Relaxed structures from a DFT study of AlMeCl2 adsorbed on bare monoclinic ZrO2(-111)

They can include metastable forms and reference structures, such as a clean host or a free molecule. Learned potentials proposed many of the starting structures, and made any amorphous part.

A slab (AlCCl2H3O72Zr36), relaxed in r2SCAN+rVV10 with the first 36 atoms held:
115
Lattice="11.9703 0 0 -4.9808 11.1149 0 0 0 30" pbc="T T F"
O 8.003 3.232 5
O 2.352 6.937 5
O -3.298 10.642 5
O 10.682 0.442 5.446
O 5.032 4.147 5.446
O -0.619 7.852 5.446
O 4.436 0.532 5.537
O -1.214 4.237 5.537
O 5.106 7.942 5.537
O 8.232 0.659 5.926
Zr 9.528 2.347 5.899
O 2.582 4.364 5.926
Zr 3.877 6.052 5.899
O -3.069 8.069 5.926
Zr -1.773 9.757 5.899
O 1.8 2.027 6.142
O 8.12 5.732 6.142
O 2.47 9.437 6.142
Zr 3.832 2.599 6.155
Zr -1.819 6.304 6.155
Zr 4.501 10.009 6.155
Zr 6.307 0.128 6.431
Zr 0.589 0.353 6.428
Zr 0.657 3.833 6.431
Zr 6.909 4.058 6.428
Zr 6.976 7.538 6.431
Zr 1.258 7.763 6.428
O 5.876 2.143 6.948
O 0.226 5.848 6.948
O 6.546 9.553 6.948
O -0.562 2.257 7.149
O 5.758 5.962 7.149
O 0.108 9.667 7.149
O 8.593 3.098 7.498
O 2.943 6.803 7.498
O -2.708 10.508 7.498
O 3.778 2.951 8.136
O -1.877 6.669 8.14
O 4.446 10.363 8.138
O 6.694 0.215 8.514
O 1.041 3.92 8.509
O 7.369 7.626 8.515
O 0.239 0.299 8.738
O 6.563 4.007 8.737
O 0.911 7.722 8.74
Zr 5.546 2.07 9.049
Zr 6.214 9.474 9.049
Zr -0.121 5.785 9.063
O 4.249 0.475 9.207
O -1.404 4.176 9.193
O 4.923 7.881 9.195
Zr -0.274 2.296 9.283
Zr 6.05 5.998 9.29
Zr 0.381 9.711 9.315
Zr 8.619 3.609 9.52
Zr 2.971 7.302 9.497
Zr -2.685 11.019 9.511
O 9.742 1.719 9.6
O 4.094 5.426 9.593
O -1.563 9.14 9.615
Zr 8.457 0.138 9.748
Zr 2.799 3.834 9.745
Zr -2.836 7.524 9.781
O 1.776 1.892 10.057
O 8.1 5.592 10.074
O 2.452 9.298 10.066
O 7.296 1.975 10.3
O 1.658 5.687 10.276
O -3.999 9.39 10.305
O 4.572 2.947 10.666
O -1.102 6.636 10.68
O 5.229 10.342 10.67
O -0.259 2.815 11.299
O 6.069 6.504 11.31
O 0.432 10.237 11.348
O 3.277 7.36 11.638
O 8.9 3.627 11.656
O -2.386 11.079 11.667
O 2.456 3.77 11.833
O 8.111 0.039 11.852
O -3.202 7.447 11.884
Zr 2.159 9.196 12.262
Zr 1.412 1.859 12.357
Zr 7.68 2.05 12.382
Zr 7.763 5.534 12.379
Zr 2.021 5.769 12.355
Zr -3.625 9.475 12.368
O 0.899 7.584 12.492
O 0.214 0.169 12.618
Zr 4.512 3.324 12.642
O 6.542 3.853 12.656
Zr -1.141 7.019 12.73
Zr 5.177 10.71 12.653
O 5.765 1.497 12.932
Zr -1.192 3.566 12.907
O 0.122 5.234 12.865
Zr 5.147 7.247 12.916
O 6.429 8.949 12.915
Zr -0.603 11.02 12.925
O 3.907 5.368 13.249
O -1.726 9.087 13.16
O 9.549 1.646 13.266
O 3.302 1.793 13.296
O -2.343 5.426 13.355
O 3.963 9.151 13.351
O 0.327 2.661 13.795
O 6.658 6.349 13.807
O 1.035 9.929 13.858
Cl -0.341 7.375 15.373
Al 0.572 9.418 15.471
Cl -1.086 10.903 15.639
H 2.702 8.778 16.698
C 1.88 9.473 16.892
H 2.315 10.471 16.993
H 1.452 9.201 17.86

A slab (AlCCl2H3O72Zr36), relaxed in r2SCAN+rVV10 with the first 36 atoms held:
115
Lattice="11.9703 0 0 -4.9808 11.1149 0 0 0 30" pbc="T T F"
O 8.003 3.232 5
O 2.352 6.937 5
O -3.298 10.642 5
O 10.682 0.442 5.446
O 5.032 4.147 5.446
O -0.619 7.852 5.446
O 4.436 0.532 5.537
O -1.214 4.237 5.537
O 5.106 7.942 5.537
O 8.232 0.659 5.926
Zr 9.528 2.347 5.899
O 2.582 4.364 5.926
Zr 3.877 6.052 5.899
O -3.069 8.069 5.926
Zr -1.773 9.757 5.899
O 1.8 2.027 6.142
O 8.12 5.732 6.142
O 2.47 9.437 6.142
Zr 3.832 2.599 6.155
Zr -1.819 6.304 6.155
Zr 4.501 10.009 6.155
Zr 6.307 0.128 6.431
Zr 0.589 0.353 6.428
Zr 0.657 3.833 6.431
Zr 6.909 4.058 6.428
Zr 6.976 7.538 6.431
Zr 1.258 7.763 6.428
O 5.876 2.143 6.948
O 0.226 5.848 6.948
O 6.546 9.553 6.948
O -0.562 2.257 7.149
O 5.758 5.962 7.149
O 0.108 9.667 7.149
O 8.593 3.098 7.498
O 2.943 6.803 7.498
O -2.708 10.508 7.498
O 3.769 2.936 8.134
O -1.879 6.651 8.14
O 4.441 10.364 8.14
O 6.691 0.208 8.518
O 1.038 3.92 8.507
O 7.364 7.619 8.514
O 0.241 0.299 8.736
O 6.564 4.006 8.735
O 0.915 7.719 8.737
Zr -0.114 5.771 9.049
Zr 6.208 9.48 9.048
Zr 5.553 2.067 9.056
O -1.404 4.179 9.218
O 4.927 7.88 9.213
O 4.262 0.467 9.259
Zr -0.273 2.292 9.283
Zr 6.046 5.991 9.291
Zr 0.382 9.702 9.318
Zr 8.609 3.592 9.532
Zr 2.97 7.302 9.493
Zr -2.685 11.007 9.514
O 9.747 1.722 9.597
O 4.082 5.436 9.573
O -1.576 9.125 9.573
Zr 2.798 3.837 9.745
Zr 8.45 0.15 9.765
Zr -2.853 7.528 9.761
O 1.785 1.881 10.065
O 8.102 5.582 10.081
O 2.457 9.301 10.078
O 7.3 1.976 10.307
O 1.647 5.693 10.289
O -4.003 9.386 10.303
O 4.572 3.002 10.632
O -1.07 6.669 10.669
O 5.231 10.353 10.663
O -0.237 2.826 11.289
O 6.054 6.458 11.323
O 0.375 10.06 11.374
O 3.25 7.354 11.638
O 8.867 3.614 11.691
O -2.368 11.027 11.668
O 2.465 3.768 11.836
O 8.103 0.035 11.867
O -3.195 7.439 11.857
Zr 2.168 9.182 12.276
Zr 1.417 1.846 12.358
Zr 7.753 5.511 12.386
Zr 2.035 5.768 12.378
Zr -3.614 9.445 12.384
Zr 7.68 2.031 12.476
O 0.244 0.148 12.627
Zr 4.506 3.287 12.616
Zr 5.199 10.705 12.642
O 5.673 1.458 12.654
O 6.533 3.826 12.721
Zr -1.131 7 12.654
O 0.923 7.579 12.741
Zr -1.185 3.543 12.892
O 0.115 5.239 12.863
Zr 5.144 7.231 12.927
O 6.442 8.927 12.897
Zr -0.604 10.987 12.924
O 9.683 1.621 13.152
O 3.285 1.774 13.296
O -2.332 5.447 13.348
O 3.901 5.38 13.263
O -1.733 9.036 13.265
O 3.982 9.139 13.354
O 0.347 2.671 13.79
O 6.667 6.352 13.814
O 1.172 10.121 13.836
Cl 7.446 1.573 15.205
Al 1.394 10.728 15.452
Cl 4.235 0.16 15.69
H 3.236 9.412 16.59
C 2.206 9.671 16.848
H 1.662 8.736 17.009
H 2.235 10.199 17.804
